Relaxed structures from a DFT study of these cases:
- the reaction O-H* + MoO2Cl2 → O-MoO2Cl* + HCl at a full inhibitor layer of bis(dimethylamino)dimethylsilane (bound by SiMe2(NMe2)2 + H* → SiC4H12N* + C2H7N; 0.7 per nm²) on methylated amorphous SiO2 (a model of SiOCH), with 2.8 Si-CH3 and 1.4 OH per nm²
- the reaction O-[C4H12NSi]* + MoO2Cl2 → O-MoOCl2(O[C4H12NSi])* at a full inhibitor layer of bis(dimethylamino)dimethylsilane (bound by SiMe2(NMe2)2 + H* → SiC4H12N* + C2H7N; 0.7 per nm²) on methylated amorphous SiO2 (a model of SiOCH), with 2.8 Si-CH3 and 1.4 OH per nm²
- MoO2Cl2 adsorbed on a full inhibitor layer of bis(dimethylamino)dimethylsilane (bound by SiMe2(NMe2)2 + H* → SiC4H12N* + C2H7N; 0.7 per nm²) on methylated amorphous SiO2 (a model of SiOCH), with 2.8 Si-CH3 and 1.4 OH per nm²

They can include metastable forms and reference structures, such as a clean host or a free molecule. Learned potentials proposed many of the starting structures, and made any amorphous part.

A slab (C8Cl2H31MoNO58Si30), relaxed in r2SCAN+rVV10 with the first 34 atoms held:
131
Lattice="12.0481 0 0 -0.1842 12.0409 0 0 0 27.5" pbc="T T F"
H 6.495 8.504 6
H 1.397 2.37 6.221
H 5.891 4.253 6.189
H 11.44 11.547 6.235
O 0.269 11.591 6.618
O 0.771 2.226 6.933
O 8.161 3.645 7.092
H 10.633 4.226 7.212
Si 6.606 3.958 7.436
Si 6.571 8.685 7.449
Si 0.771 0.764 7.654
O 7.192 10.182 7.743
H 2.94 4.14 7.884
Si 9.444 3.98 8.027
O 5.941 2.668 8.148
O 7.549 7.546 8.092
O 5.076 8.57 8.086
O 2.237 0.405 8.21
O 6.488 5.182 8.481
O 9.145 0.083 8.704
O 11.695 0.874 8.784
O 9.067 5.368 8.81
O 3.884 10.753 8.875
O 9.703 2.679 8.951
Si 7.654 6.183 8.968
Si 7.948 10.878 9
Si 3.326 0.06 9.347
Si 10.2 1.178 9.301
Si 4.285 9.267 9.312
O 8.806 9.659 9.647
O 2.968 8.441 9.835
O 6.863 11.426 10.101
O 5.329 9.28 10.562
O 2.308 11.819 10.685
Si 3.013 4.296 9.331
O 3.005 5.89 9.472
O 4.472 1.164 9.662
Si 5.366 2.515 9.67
O 4.383 3.746 9.99
O 1.801 3.589 10.147
O 7.304 6.463 10.516
Si 2.847 7.024 10.58
O 6.532 2.631 10.813
O 10.321 1.084 10.902
Si 9.203 9.483 11.213
O 1.404 6.798 11.288
O 11.721 3.257 11.532
O 10.681 10.026 11.484
O 4.134 7.031 11.583
Si 1.291 3.309 11.661
O 9.019 7.968 11.717
Si 7.092 11.467 11.715
Si 10.463 2.33 11.925
O 9.037 3.155 11.872
Si 7.675 7.093 11.95
Si 4.969 8.399 11.916
Si 7.575 2.411 12.039
Si 2.004 0.292 12.133
O 7.933 0.847 12.054
O 8.175 10.35 12.098
O 1.962 1.927 12.218
O 0.317 11.824 12.333
O 6.409 7.963 12.517
O 1.674 4.572 12.635
Si 1.147 6.119 12.745
Si 11.439 10.598 12.791
O 5.866 11.273 12.751
O 3.982 9.249 12.867
O 8.006 5.966 13.032
O 11.683 6.135 13.341
O 0.277 9.341 13.287
O 2.74 11.614 13.257
O 10.764 1.813 13.41
O 7.071 2.748 13.544
H 9.202 3.889 13.72
O 1.927 7.15 13.748
O 10.414 11.229 13.893
Si 3.351 10.277 13.953
Si 1.136 8.466 14.348
Si 5.961 11.249 14.417
Si 10.33 0.696 14.497
O 9.171 4.273 14.606
Si 8.502 5.765 14.572
H 7.049 9.111 14.7
O 8.769 0.973 14.804
H 8.268 10.378 14.762
O 6.218 0.729 14.948
Si 7.39 1.85 14.911
Si 11.298 6.47 14.928
O 2.273 9.479 14.873
O 9.708 6.798 14.97
O 4.523 10.715 14.952
C 7.256 10.119 15.063
Cl 3.724 4.048 15.288
H 6.246 5.414 15.381
O 0.062 7.839 15.386
C 7.086 6.028 15.711
H 6.777 7.075 15.673
O 11.207 0.919 15.809
H 11.305 4.173 15.82
H 0.863 4.898 15.816
H 1.686 1.783 15.888
H 3.145 0.786 15.951
C 11.854 5.094 16.014
H 7.199 10.108 16.154
C 2.26 1.097 16.515
C 7.315 2.747 16.506
H 6.446 3.4 16.576
H 8.212 3.329 16.701
H 7.32 5.781 16.746
H 11 9.902 16.727
N 1.265 11.983 16.869
H 11.76 5.352 17.07
Cl 3.377 7.304 17.066
Si 11.824 0.216 17.171
H 2.939 10.759 17.163
H 7.212 1.99 17.287
Mo 3.608 5.08 17.284
H 2.609 1.654 17.401
C 10.774 10.646 17.494
H 9.693 10.807 17.497
C 2.001 11.013 17.665
H 1.425 10.094 17.776
O 2.321 4.464 18.165
O 4.997 4.742 18.164
H -0.016 2.402 18.29
C 11.53 1.46 18.524
H 11.041 10.221 18.464
H 10.466 1.674 18.651
H 2.255 11.389 18.669
H 11.917 1.107 19.482

A slab (C8Cl2H31MoNO58Si30), relaxed in r2SCAN+rVV10 with the first 34 atoms held:
131
Lattice="12.0481 0 0 -0.1842 12.0409 0 0 0 27.5" pbc="T T F"
H 6.495 8.504 6
H 1.397 2.37 6.221
H 5.891 4.253 6.189
H 11.44 11.547 6.235
O 0.269 11.591 6.618
O 0.771 2.226 6.933
O 8.161 3.645 7.092
H 10.633 4.226 7.212
Si 6.606 3.958 7.436
Si 6.571 8.685 7.449
Si 0.771 0.764 7.654
O 7.192 10.182 7.743
H 2.94 4.14 7.884
Si 9.444 3.98 8.027
O 5.941 2.668 8.148
O 7.549 7.546 8.092
O 5.076 8.57 8.086
O 2.237 0.405 8.21
O 6.488 5.182 8.481
O 9.145 0.083 8.704
O 11.695 0.874 8.784
O 9.067 5.368 8.81
O 3.884 10.753 8.875
O 9.703 2.679 8.951
Si 7.654 6.183 8.968
Si 7.948 10.878 9
Si 3.326 0.06 9.347
Si 10.2 1.178 9.301
Si 4.285 9.267 9.312
O 8.806 9.659 9.647
O 2.968 8.441 9.835
O 6.863 11.426 10.101
O 5.329 9.28 10.562
O 2.308 11.819 10.685
Si 3.017 4.303 9.33
O 3.02 5.897 9.47
O 4.474 1.163 9.662
Si 5.367 2.514 9.67
O 4.383 3.744 9.99
O 1.8 3.611 10.149
O 7.303 6.469 10.514
Si 2.854 7.025 10.584
O 6.537 2.63 10.81
O 10.326 1.087 10.903
Si 9.202 9.485 11.213
O 1.415 6.788 11.299
O 11.732 3.261 11.544
O 10.677 10.04 11.477
O 4.137 7.037 11.588
Si 1.303 3.319 11.665
O 9.021 7.971 11.72
Si 7.093 11.469 11.714
Si 10.471 2.332 11.926
O 9.044 3.156 11.868
Si 7.674 7.095 11.949
Si 4.969 8.407 11.924
Si 7.581 2.413 12.035
Si 2.007 0.299 12.131
O 7.935 0.849 12.057
O 8.176 10.353 12.098
O 1.978 1.933 12.202
O 0.312 11.849 12.327
O 6.411 7.969 12.519
O 1.694 4.569 12.652
O 5.865 11.271 12.746
Si 1.169 6.116 12.763
Si 11.438 10.618 12.778
O 3.976 9.254 12.874
O 8.002 5.955 13.02
O 0.292 9.366 13.256
O 2.738 11.619 13.255
O 10.764 1.817 13.415
O 11.707 6.118 13.364
O 7.078 2.756 13.54
H 9.238 3.877 13.716
O 1.933 7.176 13.751
O 10.418 11.239 13.893
Si 3.35 10.287 13.962
Si 1.131 8.491 14.329
Si 5.963 11.245 14.411
Si 10.329 0.701 14.503
O 9.203 4.272 14.598
Si 8.516 5.754 14.552
H 7.03 9.104 14.719
H 8.267 10.358 14.731
O 8.774 0.992 14.821
O 6.225 0.727 14.937
Si 7.386 1.857 14.905
H 2.885 2.013 14.941
Si 11.296 6.495 14.933
O 9.704 6.811 14.938
O 2.256 9.505 14.886
O 4.525 10.729 14.95
H 1.168 2.427 15.035
C 7.259 10.116 15.056
H 6.254 5.422 15.415
O 0.042 7.882 15.359
C 2.042 2.152 15.628
C 7.123 6.011 15.716
H 6.841 7.065 15.694
O 11.189 0.911 15.826
H 11.371 4.213 15.84
H 0.859 5.067 16.079
C 11.82 5.172 16.098
H 7.222 10.126 16.148
O 3.422 5.528 16.196
H 2.293 3.001 16.284
O 4.597 7.96 16.299
N 1.794 0.924 16.365
H 3.833 0.457 16.496
C 7.258 2.764 16.495
H 6.339 3.348 16.551
H 8.109 3.411 16.685
H 7.388 5.756 16.742
H 0.367 10.218 16.87
Si 0.229 0.628 17.022
C 2.956 0.524 17.144
H 11.529 5.432 17.119
Mo 3.807 6.803 17.219
H 7.212 2.006 17.282
C -0.074 10.906 17.593
H 2.615 11.581 17.59
H 10.926 10.628 17.724
H 3.19 1.239 17.95
H 11.862 2.838 18.041
Cl 1.931 7.68 18.084
C 11.823 1.804 18.393
H 0.426 10.753 18.552
H 10.813 1.618 18.766
Cl 5.153 6.067 18.87
H 0.464 1.712 19.236

A slab (C8Cl2H31MoNO58Si30), relaxed in r2SCAN+rVV10 with the first 34 atoms held:
131
Lattice="12.0481 0 0 -0.1842 12.0409 0 0 0 27.5" pbc="T T F"
H 6.495 8.504 6
H 1.397 2.37 6.221
H 5.891 4.253 6.189
H 11.44 11.547 6.235
O 0.269 11.591 6.618
O 0.771 2.226 6.933
O 8.161 3.645 7.092
H 10.633 4.226 7.212
Si 6.606 3.958 7.436
Si 6.571 8.685 7.449
Si 0.771 0.764 7.654
O 7.192 10.182 7.743
H 2.94 4.14 7.884
Si 9.444 3.98 8.027
O 5.941 2.668 8.148
O 7.549 7.546 8.092
O 5.076 8.57 8.086
O 2.237 0.405 8.21
O 6.488 5.182 8.481
O 9.145 0.083 8.704
O 11.695 0.874 8.784
O 9.067 5.368 8.81
O 3.884 10.753 8.875
O 9.703 2.679 8.951
Si 7.654 6.183 8.968
Si 7.948 10.878 9
Si 3.326 0.06 9.347
Si 10.2 1.178 9.301
Si 4.285 9.267 9.312
O 8.806 9.659 9.647
O 2.968 8.441 9.835
O 6.863 11.426 10.101
O 5.329 9.28 10.562
O 2.308 11.819 10.685
Si 3.014 4.297 9.33
O 3.011 5.892 9.47
O 4.474 1.163 9.662
Si 5.366 2.515 9.669
O 4.381 3.744 9.99
O 1.799 3.593 10.145
O 7.306 6.463 10.517
Si 2.851 7.024 10.582
O 6.532 2.632 10.811
O 10.326 1.087 10.902
Si 9.206 9.484 11.213
O 1.408 6.794 11.292
O 11.723 3.265 11.536
O 10.685 10.028 11.483
O 4.136 7.032 11.585
Si 1.294 3.312 11.661
O 9.022 7.97 11.717
Si 7.095 11.468 11.715
Si 10.465 2.334 11.926
O 9.038 3.158 11.869
Si 4.97 8.402 11.918
Si 7.576 2.413 12.037
Si 7.677 7.096 11.951
Si 2.007 0.291 12.135
O 7.935 0.849 12.05
O 8.179 10.353 12.097
O 1.96 1.926 12.215
O 0.325 11.813 12.345
O 6.411 7.968 12.517
O 1.692 4.57 12.636
Si 1.165 6.117 12.753
Si 11.435 10.593 12.798
O 5.87 11.271 12.752
O 3.982 9.251 12.87
O 8.007 5.972 13.037
O 0.253 9.326 13.304
O 2.755 11.626 13.256
O 10.765 1.813 13.409
O 11.708 6.121 13.362
O 7.071 2.752 13.541
H 9.197 3.893 13.712
O 1.945 7.161 13.745
O 10.407 11.231 13.894
Si 3.354 10.284 13.954
Si 1.141 8.465 14.353
Si 5.964 11.25 14.418
Si 10.326 0.698 14.497
O 9.179 4.278 14.598
Si 8.522 5.774 14.57
H 7.031 9.108 14.737
H 8.269 10.359 14.731
O 8.766 0.979 14.803
O 6.215 0.731 14.943
Si 7.386 1.854 14.908
Si 11.316 6.458 14.946
O 2.263 9.499 14.869
O 9.729 6.807 14.961
O 4.528 10.713 14.954
C 7.262 10.123 15.065
Cl 3.689 4.373 15.296
H 6.276 5.439 15.407
O 0.094 7.818 15.407
C 7.127 6.041 15.731
H 6.831 7.092 15.713
O 11.201 0.924 15.809
H 3.125 1.078 15.779
H 1.606 1.983 15.778
H 11.264 4.168 15.833
H 0.835 4.866 15.916
C 11.82 5.078 16.051
H 7.235 10.143 16.157
C 2.254 1.347 16.386
C 7.294 2.756 16.499
H 6.398 3.371 16.569
H 8.167 3.376 16.685
N 1.54 0.155 16.812
H 7.376 5.777 16.759
H 11.273 9.924 16.797
Cl 3.934 7.703 16.978
H 11.675 5.344 17.1
H 3.096 11.052 17.054
Si 11.908 0.3 17.161
H 2.618 1.946 17.237
H 7.228 2.001 17.287
Mo 3.775 5.479 17.256
C 11.001 10.674 17.543
H 9.91 10.746 17.56
C 2.19 11.31 17.608
H 1.662 10.382 17.826
O 2.393 5.133 18.139
H 11.951 2.517 18.242
O 5.069 4.918 18.164
C 11.54 1.538 18.501
H 11.314 10.305 18.521
H 10.464 1.66 18.646
H 2.503 11.765 18.561
H 11.975 1.239 19.458

A slab (C8H31NO56Si30), relaxed in r2SCAN+rVV10 with the first 34 atoms held:
126
Lattice="12.0481 0 0 -0.1842 12.0409 0 0 0 27.5" pbc="T T F"
H 6.495 8.504 6
H 1.397 2.37 6.221
H 5.891 4.253 6.189
H 11.44 11.547 6.235
O 0.269 11.591 6.618
O 0.771 2.226 6.933
O 8.161 3.645 7.092
H 10.633 4.226 7.212
Si 6.606 3.958 7.436
Si 6.571 8.685 7.449
Si 0.771 0.764 7.654
O 7.192 10.182 7.743
H 2.94 4.14 7.884
Si 9.444 3.98 8.027
O 5.941 2.668 8.148
O 7.549 7.546 8.092
O 5.076 8.57 8.086
O 2.237 0.405 8.21
O 6.488 5.182 8.481
O 9.145 0.083 8.704
O 11.695 0.874 8.784
O 9.067 5.368 8.81
O 3.884 10.753 8.875
O 9.703 2.679 8.951
Si 7.654 6.183 8.968
Si 7.948 10.878 9
Si 3.326 0.06 9.347
Si 10.2 1.178 9.301
Si 4.285 9.267 9.312
O 8.806 9.659 9.647
O 2.968 8.441 9.835
O 6.863 11.426 10.101
O 5.329 9.28 10.562
O 2.308 11.819 10.685
Si 3.015 4.298 9.33
O 3.009 5.892 9.468
O 4.472 1.165 9.662
Si 5.365 2.515 9.668
O 4.384 3.747 9.989
O 1.804 3.593 10.149
O 7.307 6.461 10.517
Si 2.848 7.023 10.579
O 6.533 2.63 10.808
O 10.323 1.088 10.903
Si 9.202 9.484 11.215
O 1.405 6.791 11.288
O 11.726 3.263 11.533
O 10.678 10.029 11.494
O 4.134 7.031 11.582
Si 1.298 3.311 11.664
O 9.018 7.969 11.718
Si 7.093 11.47 11.714
Si 10.464 2.339 11.92
O 9.037 3.161 11.863
Si 4.969 8.399 11.917
Si 7.577 2.415 12.033
Si 7.676 7.091 11.952
Si 2.004 0.29 12.134
O 7.934 0.851 12.057
O 8.174 10.353 12.098
O 1.963 1.925 12.217
O 0.314 11.829 12.336
O 6.409 7.963 12.517
O 1.685 4.57 12.642
O 5.863 11.274 12.743
Si 1.156 6.117 12.75
Si 11.432 10.607 12.801
O 3.981 9.247 12.869
O 8.007 5.967 13.037
O 0.267 9.355 13.31
O 2.737 11.608 13.257
O 10.756 1.828 13.409
O 11.696 6.12 13.357
O 7.068 2.76 13.535
H 9.215 3.887 13.743
O 1.929 7.164 13.738
O 10.405 11.249 13.898
Si 3.35 10.274 13.958
Si 1.137 8.47 14.354
Si 5.961 11.254 14.407
Si 10.32 0.716 14.498
O 9.165 4.274 14.627
Si 8.503 5.77 14.578
H 7.065 9.124 14.693
H 8.275 10.399 14.739
O 8.763 1.003 14.818
O 6.213 0.735 14.933
Si 7.374 1.865 14.904
Si 11.306 6.464 14.94
O 2.276 9.479 14.885
O 4.528 10.716 14.947
O 9.717 6.798 14.967
C 7.268 10.135 15.05
H 6.229 5.469 15.431
O 0.07 7.834 15.393
H 1.581 1.942 15.521
H 3.134 1.103 15.617
H 11.434 4.14 15.739
C 7.101 6.053 15.729
H 6.822 7.108 15.701
O 11.196 0.946 15.809
H 0.882 5.039 16.067
C 11.839 5.101 16.056
H 7.223 10.128 16.142
C 2.249 1.395 16.19
C 7.245 2.768 16.495
H 6.337 3.37 16.544
N 1.581 0.215 16.719
H 8.106 3.399 16.696
H 7.355 5.805 16.76
H 11.345 9.946 16.772
H 2.582 2.085 16.983
H 3.177 11.189 17.022
Si 11.96 0.327 17.129
H 11.511 5.294 17.08
H 7.174 2.009 17.279
C 11.09 10.69 17.529
H 9.999 10.751 17.58
C 2.273 11.467 17.569
H 1.778 10.545 17.875
H 12.002 2.532 18.233
C 11.619 1.543 18.498
H 11.436 10.319 18.496
H 2.586 12.01 18.476
H 10.548 1.644 18.687
H 0.049 1.24 19.432

A slab (C8Cl2H31MoNO58Si30), relaxed in r2SCAN+rVV10 with the first 34 atoms held:
131
Lattice="12.0481 0 0 -0.1842 12.0409 0 0 0 27.5" pbc="T T F"
H 6.495 8.504 6
H 1.397 2.37 6.221
H 5.891 4.253 6.189
H 11.44 11.547 6.235
O 0.269 11.591 6.618
O 0.771 2.226 6.933
O 8.161 3.645 7.092
H 10.633 4.226 7.212
Si 6.606 3.958 7.436
Si 6.571 8.685 7.449
Si 0.771 0.764 7.654
O 7.192 10.182 7.743
H 2.94 4.14 7.884
Si 9.444 3.98 8.027
O 5.941 2.668 8.148
O 7.549 7.546 8.092
O 5.076 8.57 8.086
O 2.237 0.405 8.21
O 6.488 5.182 8.481
O 9.145 0.083 8.704
O 11.695 0.874 8.784
O 9.067 5.368 8.81
O 3.884 10.753 8.875
O 9.703 2.679 8.951
Si 7.654 6.183 8.968
Si 7.948 10.878 9
Si 3.326 0.06 9.347
Si 10.2 1.178 9.301
Si 4.285 9.267 9.312
O 8.806 9.659 9.647
O 2.968 8.441 9.835
O 6.863 11.426 10.101
O 5.329 9.28 10.562
O 2.308 11.819 10.685
Si 3.023 4.287 9.321
O 3.034 5.883 9.457
O 4.473 1.162 9.662
Si 5.364 2.515 9.662
O 4.386 3.745 9.992
O 1.813 3.548 10.107
O 7.314 6.386 10.541
Si 2.855 7.017 10.559
O 6.539 2.649 10.777
O 10.344 1.094 10.903
O 1.392 6.769 11.222
Si 9.192 9.494 11.21
O 11.756 3.27 11.522
O 10.667 10.007 11.537
Si 1.324 3.281 11.63
O 4.12 7.042 11.587
O 9.007 7.962 11.641
O 9.061 3.205 11.7
Si 7.092 11.503 11.729
Si 10.46 2.383 11.888
Si 7.695 7.067 11.945
Si 4.972 8.401 11.928
O 7.922 0.896 12.046
Si 7.625 2.481 11.966
Si 1.97 0.258 12.129
O 8.162 10.363 12.099
O 1.957 1.894 12.21
O 0.279 11.806 12.342
O 6.412 7.922 12.509
O 1.776 4.549 12.567
Si 1.183 6.071 12.672
O 5.898 11.308 12.811
O 4.024 9.255 12.911
Si 11.381 10.618 12.853
O 8.131 6.07 13.147
O 2.662 11.532 13.24
O 11.732 5.965 13.289
O 10.691 1.897 13.4
O 7.172 2.922 13.457
O 0.139 9.35 13.464
O 1.904 7.153 13.66
O 10.334 11.311 13.897
Si 3.305 10.241 13.986
H 10.039 8.44 14.063
H 8.38 9.022 14.088
Cl 4.585 4.797 14.274
Si 1.079 8.384 14.378
Si 10.245 0.782 14.48
Si 5.845 11.457 14.472
Si 8.635 6.608 14.613
C 9.088 8.375 14.591
O 6.076 0.998 14.832
O 8.68 1.061 14.786
Si 7.345 2.014 14.82
Si 11.539 6.057 14.937
O 2.242 9.391 14.888
O 4.414 10.868 14.956
H 1.466 1.864 15.107
O 9.942 5.832 15.184
H 8.094 10.709 15.283
H 3.085 1.211 15.378
O 0.056 7.57 15.367
O 4.93 7.77 15.41
H 6.82 9.486 15.521
C 7.049 10.55 15.515
H 0.004 3.767 15.591
H 1.471 4.759 15.602
O 7.379 6.257 15.633
H 9.256 8.743 15.604
Mo 5.527 6.23 15.722
O 11.105 1.016 15.804
C 0.405 4.753 15.84
C 2.15 1.492 15.873
C 7.371 3.041 16.339
H 8.13 3.822 16.304
N 1.577 0.33 16.542
H 6.397 3.494 16.537
H 11.345 10.034 16.547
H 6.862 10.926 16.527
H 2.374 2.317 16.567
H 0.313 4.896 16.919
Si 11.977 0.377 17.048
H 3.251 11.496 16.986
H 7.596 2.393 17.19
O 5.049 5.812 17.293
C 11.174 10.699 17.397
C 2.33 11.786 17.496
H 10.097 10.73 17.59
H 1.906 10.886 17.946
H 2.781 0.443 18.305
H -0.032 2.525 18.256
H 3.744 4.898 18.318
H 11.645 10.248 18.273
C 11.694 1.509 18.499
H 10.639 1.55 18.782
Cl 2.824 4.18 18.88
H 0.213 1.184 19.374

A slab (C8ClH30MoNO58Si30), relaxed in r2SCAN+rVV10 with the first 34 atoms held:
129
Lattice="12.0481 0 0 -0.1842 12.0409 0 0 0 27.5" pbc="T T F"
H 6.495 8.504 6
H 1.397 2.37 6.221
H 5.891 4.253 6.189
H 11.44 11.547 6.235
O 0.269 11.591 6.618
O 0.771 2.226 6.933
O 8.161 3.645 7.092
H 10.633 4.226 7.212
Si 6.606 3.958 7.436
Si 6.571 8.685 7.449
Si 0.771 0.764 7.654
O 7.192 10.182 7.743
H 2.94 4.14 7.884
Si 9.444 3.98 8.027
O 5.941 2.668 8.148
O 7.549 7.546 8.092
O 5.076 8.57 8.086
O 2.237 0.405 8.21
O 6.488 5.182 8.481
O 9.145 0.083 8.704
O 11.695 0.874 8.784
O 9.067 5.368 8.81
O 3.884 10.753 8.875
O 9.703 2.679 8.951
Si 7.654 6.183 8.968
Si 7.948 10.878 9
Si 3.326 0.06 9.347
Si 10.2 1.178 9.301
Si 4.285 9.267 9.312
O 8.806 9.659 9.647
O 2.968 8.441 9.835
O 6.863 11.426 10.101
O 5.329 9.28 10.562
O 2.308 11.819 10.685
Si 3.025 4.287 9.321
O 3.038 5.883 9.455
O 4.473 1.162 9.662
Si 5.364 2.514 9.663
O 4.387 3.745 9.993
O 1.815 3.548 10.108
O 7.313 6.386 10.54
Si 2.857 7.017 10.558
O 6.539 2.646 10.779
O 10.345 1.094 10.903
O 1.393 6.767 11.218
Si 9.19 9.491 11.21
O 11.756 3.271 11.521
O 10.667 10.003 11.533
Si 1.324 3.281 11.629
O 4.12 7.043 11.588
O 9.006 7.96 11.641
O 9.061 3.205 11.698
Si 7.093 11.503 11.729
Si 10.46 2.385 11.886
Si 7.694 7.064 11.945
Si 4.972 8.402 11.929
O 7.926 0.895 12.046
Si 7.626 2.479 11.966
Si 1.968 0.258 12.129
O 8.161 10.361 12.098
O 1.953 1.893 12.213
O 0.277 11.802 12.339
O 6.413 7.922 12.508
O 1.776 4.548 12.568
Si 1.185 6.07 12.668
Si 11.378 10.615 12.849
O 5.898 11.311 12.811
O 4.023 9.261 12.906
O 8.13 6.066 13.145
O 2.657 11.537 13.246
O 11.733 5.965 13.284
O 10.692 1.899 13.398
O 7.176 2.92 13.458
O 0.135 9.349 13.467
O 1.904 7.154 13.656
O 10.325 11.309 13.885
Si 3.306 10.242 13.985
H 10.037 8.441 14.073
H 8.374 9.012 14.084
Cl 4.575 4.799 14.282
Si 1.079 8.383 14.375
Si 10.244 0.779 14.473
Si 5.844 11.459 14.472
Si 8.63 6.6 14.615
C 9.081 8.368 14.592
O 6.078 1 14.835
O 8.684 1.063 14.792
Si 7.347 2.016 14.822
Si 11.538 6.055 14.93
O 2.24 9.392 14.885
O 4.412 10.873 14.957
O 9.944 5.827 15.18
H 1.519 1.866 15.295
H 8.095 10.706 15.27
O 0.059 7.565 15.366
O 4.945 7.8 15.386
H 3.105 1.126 15.541
H 6.817 9.489 15.523
C 7.051 10.552 15.512
H 0.003 3.761 15.575
H 1.471 4.755 15.596
O 7.384 6.25 15.638
H 9.236 8.737 15.607
Mo 5.523 6.252 15.717
O 11.119 1.002 15.793
C 0.404 4.745 15.831
C 2.173 1.41 16.04
C 7.374 3.043 16.34
H 8.135 3.822 16.303
H 6.403 3.503 16.535
H 11.309 9.962 16.493
H 6.873 10.934 16.524
N 1.539 0.233 16.617
H 2.421 2.174 16.795
H 0.299 4.884 16.91
H 3.16 11.28 17.027
Si 11.92 0.3 17.05
H 7.597 2.396 17.192
O 5.044 5.87 17.284
C 11.071 10.626 17.326
H 9.981 10.67 17.418
C 2.244 11.579 17.54
H 1.77 10.672 17.919
H 11.453 10.168 18.24
H 11.923 2.413 18.325
H 2.713 0.164 18.401
C 11.59 1.391 18.522
H 10.524 1.43 18.761
H 0.069 1.035 19.41

A slab (C8H31NO56Si30), relaxed in r2SCAN+rVV10 with the first 34 atoms held:
126
Lattice="12.0481 0 0 -0.1842 12.0409 0 0 0 27.5" pbc="T T F"
H 6.495 8.504 6
H 1.397 2.37 6.221
H 5.891 4.253 6.189
H 11.44 11.547 6.235
O 0.269 11.591 6.618
O 0.771 2.226 6.933
O 8.161 3.645 7.092
H 10.633 4.226 7.212
Si 6.606 3.958 7.436
Si 6.571 8.685 7.449
Si 0.771 0.764 7.654
O 7.192 10.182 7.743
H 2.94 4.14 7.884
Si 9.444 3.98 8.027
O 5.941 2.668 8.148
O 7.549 7.546 8.092
O 5.076 8.57 8.086
O 2.237 0.405 8.21
O 6.488 5.182 8.481
O 9.145 0.083 8.704
O 11.695 0.874 8.784
O 9.067 5.368 8.81
O 3.884 10.753 8.875
O 9.703 2.679 8.951
Si 7.654 6.183 8.968
Si 7.948 10.878 9
Si 3.326 0.06 9.347
Si 10.2 1.178 9.301
Si 4.285 9.267 9.312
O 8.806 9.659 9.647
O 2.968 8.441 9.835
O 6.863 11.426 10.101
O 5.329 9.28 10.562
O 2.308 11.819 10.685
Si 3.012 4.301 9.326
O 3.022 5.897 9.456
O 4.468 1.163 9.658
Si 5.359 2.515 9.665
O 4.374 3.743 9.989
O 1.791 3.616 10.144
O 7.309 6.46 10.517
Si 2.856 7.021 10.57
O 6.517 2.619 10.802
O 10.329 1.104 10.905
Si 9.189 9.485 11.22
O 1.408 6.788 11.27
O 11.711 3.29 11.529
O 10.661 10.042 11.512
O 4.134 7.029 11.581
Si 1.28 3.322 11.653
O 9.012 7.971 11.734
Si 7.089 11.484 11.713
O 9.008 3.175 11.781
Si 10.43 2.382 11.908
Si 4.973 8.396 11.918
Si 7.573 2.437 12.021
Si 7.68 7.071 11.957
Si 2 0.296 12.129
O 7.922 0.862 12.078
O 8.161 10.357 12.1
O 1.952 1.933 12.195
O 0.311 11.838 12.347
O 6.408 7.939 12.523
O 1.675 4.574 12.645
Si 1.154 6.125 12.73
O 5.849 11.272 12.729
Si 11.41 10.635 12.812
O 3.982 9.241 12.874
O 8.028 5.925 13.023
O 2.739 11.613 13.249
O 11.686 6.14 13.321
O 0.229 9.377 13.343
O 10.736 1.866 13.399
O 7.033 2.79 13.511
O 1.913 7.178 13.725
O 10.391 11.294 13.912
Si 3.35 10.28 13.954
Si 1.125 8.481 14.351
Si 5.957 11.264 14.39
Si 10.297 0.768 14.494
Si 8.476 5.739 14.572
O 9.075 4.214 14.684
H 7.103 9.153 14.656
H 8.282 10.453 14.748
O 6.204 0.748 14.902
O 8.752 1.073 14.85
H 2.939 1.873 14.935
Si 7.342 1.908 14.877
H 1.21 2.237 14.89
Si 11.304 6.466 14.899
O 2.267 9.488 14.882
O 4.532 10.715 14.942
O 9.71 6.747 14.966
C 7.276 10.161 15.037
H 9.735 4.053 15.362
H 6.182 5.477 15.367
O 0.063 7.818 15.389
H 11.702 4.086 15.53
H 6.74 7.139 15.549
C 2.045 2.009 15.553
C 7.035 6.093 15.658
O 11.17 1.015 15.813
C 11.854 5.069 15.983
H 7.212 10.133 16.128
H 2.221 2.884 16.202
H 0.88 5.161 16.162
N 1.779 0.799 16.314
H 11.472 10.23 16.364
C 7.088 2.782 16.478
H 6.131 3.308 16.476
H 3.812 0.333 16.576
H 7.25 5.914 16.712
H 7.867 3.484 16.759
Si 0.201 0.504 16.945
H 11.364 5.094 16.96
C 2.907 0.466 17.174
H 7.026 2.005 17.243
C 11.821 10.732 17.27
H 0.691 10.23 17.581
H 2.54 11.572 17.707
H 3.108 1.254 17.919
H 11.07 10.565 18.045
H -0.01 2.586 18.265
C 11.896 1.522 18.468
H 10.867 1.38 18.81
H 0.511 1.251 19.293
